Relaxed crystal structures

Li8CaZn4 (I4/mmm), relaxed in r2SCAN:
{"group": "I4/mmm", "cell": {"a": 9.576, "c": 5.079}, "sites": [["Li", "8i", 0.3479, 0, 0], ["Li", "8j", 0.2731, 0.5, 0], ["Ca", "2a", 0, 0, 0], ["Zn", "8f", 0.25, 0.25, 0.25]]}

Li8CaCd4 (I4/mmm), relaxed in r2SCAN:
{"group": "I4/mmm", "cell": {"a": 9.796, "c": 5.692}, "sites": [["Ca", "2a", 0, 0, 0], ["Li", "8i", 0.3495, 0, 0], ["Li", "8j", 0.2774, 0.5, 0], ["Cd", "8f", 0.25, 0.25, 0.25]]}

CaMg8Al4 (I4/mmm), relaxed in r2SCAN:
{"group": "I4/mmm", "cell": {"a": 9.952, "c": 5.643}, "sites": [["Ca", "2a", 0, 0, 0], ["Mg", "8i", 0.3512, 0, 0], ["Mg", "8j", 0.2844, 0.5, 0], ["Al", "8f", 0.25, 0.25, 0.25]]}
